Relaxed structures from a DFT study of AlBrI adsorbed on Al-terminated γ-TiAl(110)

They can include metastable forms and reference structures, such as a clean host or a free molecule. Learned potentials proposed many of the starting structures, and made any amorphous part.

A slab (Al49BrITi36), relaxed in rev-vdW-DF2 with the first 48 atoms held:
87
Lattice="12.1905 0 0 -4.0635 11.2331 0 0 0 25" pbc="T T F"
Al 0 1.404 6
Al 4.064 1.404 6
Al 8.127 1.404 6
Al 0 4.212 6
Al 4.064 4.212 6
Al 8.127 4.212 6
Al 0 7.021 6
Al 4.064 7.021 6
Al 8.127 7.021 6
Al 0 9.829 6
Al 4.064 9.829 6
Al 8.127 9.829 6
Ti 2.032 0 7.404
Ti 6.095 0 7.404
Ti 10.159 0 7.404
Ti 2.032 2.808 7.404
Ti 6.095 2.808 7.404
Ti 10.159 2.808 7.404
Ti -2.032 5.617 7.404
Ti 2.032 5.617 7.404
Ti 6.095 5.617 7.404
Ti -2.032 8.425 7.404
Ti 2.032 8.425 7.404
Ti 6.095 8.425 7.404
Al 0 1.404 8.808
Al 4.064 1.404 8.808
Al 8.127 1.404 8.808
Al 0 4.212 8.808
Al 4.064 4.212 8.808
Al 8.127 4.212 8.808
Al 0 7.021 8.808
Al 4.064 7.021 8.808
Al 8.127 7.021 8.808
Al 0 9.829 8.808
Al 4.064 9.829 8.808
Al 8.127 9.829 8.808
Ti 2.032 0 10.212
Ti 6.095 0 10.212
Ti 10.159 0 10.212
Ti 2.032 2.808 10.212
Ti 6.095 2.808 10.212
Ti 10.159 2.808 10.212
Ti -2.032 5.617 10.212
Ti 2.032 5.617 10.212
Ti 6.095 5.617 10.212
Ti -2.032 8.425 10.212
Ti 2.032 8.425 10.212
Ti 6.095 8.425 10.212
Al -0.006 1.397 11.641
Al 4.059 1.404 11.643
Al 8.13 1.415 11.623
Al -0.002 4.209 11.635
Al 4.06 4.201 11.642
Al 8.131 4.225 11.633
Al 0.003 7.024 11.634
Al 4.06 7.008 11.633
Al 8.13 7.032 11.641
Al 0.006 9.836 11.639
Al 4.061 9.818 11.622
Al 8.131 9.829 11.642
Ti 6.148 0.002 13.028
Ti 10.151 2.815 13.043
Ti -2.026 5.644 13.043
Ti 2.025 5.59 13.045
Ti 6.096 5.617 13.049
Ti 2.04 8.419 13.041
Ti 6.044 11.231 13.029
Ti 2.03 0 13.089
Ti 2 2.778 13.075
Ti 6.125 2.813 13.052
Ti 6.065 8.42 13.051
Ti -1.999 8.454 13.07
Al 8.046 9.826 14.348
Al 4.148 1.405 14.354
Al 8.141 1.413 14.374
Al -0.022 4.217 14.359
Al 4.068 4.194 14.367
Al 8.14 4.232 14.365
Al 0.02 7.02 14.36
Al 4.051 7.002 14.365
Al 8.123 7.04 14.366
Al 0.122 9.824 14.444
Al 4.049 9.821 14.373
Al -0.13 1.413 14.453
Al 2.024 0.022 15.661
Br 0.46 1.202 17.112
I -0.436 10.056 17.388

A slab (Al49BrITi36), relaxed in rev-vdW-DF2 with the first 48 atoms held:
87
Lattice="12.1905 0 0 -4.0635 11.2331 0 0 0 25" pbc="T T F"
Al 0 1.404 6
Al 4.064 1.404 6
Al 8.127 1.404 6
Al 0 4.212 6
Al 4.064 4.212 6
Al 8.127 4.212 6
Al 0 7.021 6
Al 4.064 7.021 6
Al 8.127 7.021 6
Al 0 9.829 6
Al 4.064 9.829 6
Al 8.127 9.829 6
Ti 2.032 0 7.404
Ti 6.095 0 7.404
Ti 10.159 0 7.404
Ti 2.032 2.808 7.404
Ti 6.095 2.808 7.404
Ti 10.159 2.808 7.404
Ti -2.032 5.617 7.404
Ti 2.032 5.617 7.404
Ti 6.095 5.617 7.404
Ti -2.032 8.425 7.404
Ti 2.032 8.425 7.404
Ti 6.095 8.425 7.404
Al 0 1.404 8.808
Al 4.064 1.404 8.808
Al 8.127 1.404 8.808
Al 0 4.212 8.808
Al 4.064 4.212 8.808
Al 8.127 4.212 8.808
Al 0 7.021 8.808
Al 4.064 7.021 8.808
Al 8.127 7.021 8.808
Al 0 9.829 8.808
Al 4.064 9.829 8.808
Al 8.127 9.829 8.808
Ti 2.032 0 10.212
Ti 6.095 0 10.212
Ti 10.159 0 10.212
Ti 2.032 2.808 10.212
Ti 6.095 2.808 10.212
Ti 10.159 2.808 10.212
Ti -2.032 5.617 10.212
Ti 2.032 5.617 10.212
Ti 6.095 5.617 10.212
Ti -2.032 8.425 10.212
Ti 2.032 8.425 10.212
Ti 6.095 8.425 10.212
Al 0.006 1.412 11.641
Al 4.061 1.393 11.622
Al 8.132 1.403 11.642
Al -0.005 4.212 11.643
Al 4.066 4.223 11.622
Al 8.12 4.205 11.638
Al -0.003 7.009 11.642
Al 4.068 7.034 11.633
Al 8.124 7.018 11.634
Al -0.004 9.816 11.633
Al 4.067 9.84 11.642
Al 8.13 9.832 11.634
Ti 2.085 2.811 13.03
Ti 6.045 2.805 13.026
Ti 6.088 5.623 13.039
Ti -2.037 8.397 13.043
Ti 2.031 8.423 13.05
Ti 6.102 8.452 13.045
Ti -2.024 11.228 13.044
Ti 10.191 0.03 13.075
Ti 10.156 2.808 13.089
Ti 2.064 5.62 13.053
Ti 10.123 5.588 13.07
Ti 2.001 11.227 13.052
Al 0.079 4.215 14.348
Al 4.051 1.396 14.374
Al 8.042 1.401 14.354
Al 4.08 4.22 14.373
Al 8.005 4.217 14.444
Al 0.004 6.999 14.366
Al 4.078 7.039 14.365
Al 8.107 7.022 14.36
Al -0.014 9.809 14.365
Al 4.059 9.846 14.367
Al 8.149 9.825 14.359
Al 0.128 1.396 14.452
Al 10.164 2.787 15.663
Br -0.468 1.601 17.114
I 8.557 3.989 17.387
